Relaxed point defects in Ag2LiSbS4 (I-4)

Each is one defect in a periodic cell, named by the atoms that it adds and removes. Nearby atoms may have rearranged, and its site needn't be the most stable one. Unless it was free, the lattice is the bulk crystal's, which may come from another functional.

One Ag vacancy (Ag15Li8S32Sb8), relaxed in r2SCAN+rVV10:
63
Lattice="-11.4874 0 0 0 -11.4874 0 17.231 17.231 11.079" pbc="T T T"
Ag -5.744 -5.744 0
Ag -5.744 0 0.005
Li -8.698 -8.667 0.052
Li -2.79 -2.82 0.052
S -1.482 -1.185 1.239
S 1.482 1.185 1.239
S -7.339 -7.153 1.372
S -1.552 -7.183 1.378
S -4.148 -4.335 1.372
S 1.552 -4.304 1.378
S -7.287 -1.433 1.403
S -4.201 1.433 1.403
Sb -2.842 -5.752 2.75
Sb 2.842 -5.736 2.75
Ag -0.084 -2.737 2.651
Sb -2.841 0 2.72
Sb 2.841 0 2.72
Ag 0.084 2.737 2.651
Ag -5.722 -2.889 2.792
Ag -5.765 2.889 2.792
S -1.425 -4.413 4.096
S -4.245 -1.297 4.14
S 1.474 -1.323 4.145
S -1.474 1.323 4.145
S 4.245 1.297 4.14
S 1.425 4.413 4.096
S 4.261 -4.457 4.152
S -4.261 4.457 4.152
Ag -2.856 -2.889 5.522
Li 0 0 5.514
Li 5.744 0 5.54
Ag 2.856 2.889 5.522
Li 0 5.744 5.54
Ag 8.633 2.887 5.557
Li 5.744 5.744 5.565
Ag 2.855 8.6 5.557
S 1.286 1.483 6.927
S 7.041 1.499 6.939
S 4.42 4.269 6.934
S 7.067 7.218 6.934
S 4.447 9.988 6.939
S 10.201 10.004 6.927
S 10.157 4.319 6.983
S 1.331 7.168 6.983
Sb 11.495 2.902 8.329
Sb 11.479 8.585 8.329
Ag 2.854 11.466 8.287
Ag 8.633 11.509 8.287
Sb 5.744 2.903 8.359
Ag 8.481 5.659 8.428
Ag 3.006 5.828 8.428
Sb 5.743 8.584 8.359
S 12.927 4.192 9.701
S 10.048 7.296 9.701
S 7.177 9.944 9.676
S 12.896 9.892 9.707
S 4.311 13.03 9.676
S 10.078 13.083 9.707
S 6.929 4.262 9.84
S 4.559 7.225 9.84
Li 14.411 8.533 11.027
Li 8.564 14.441 11.027
Ag 5.744 11.487 11.074
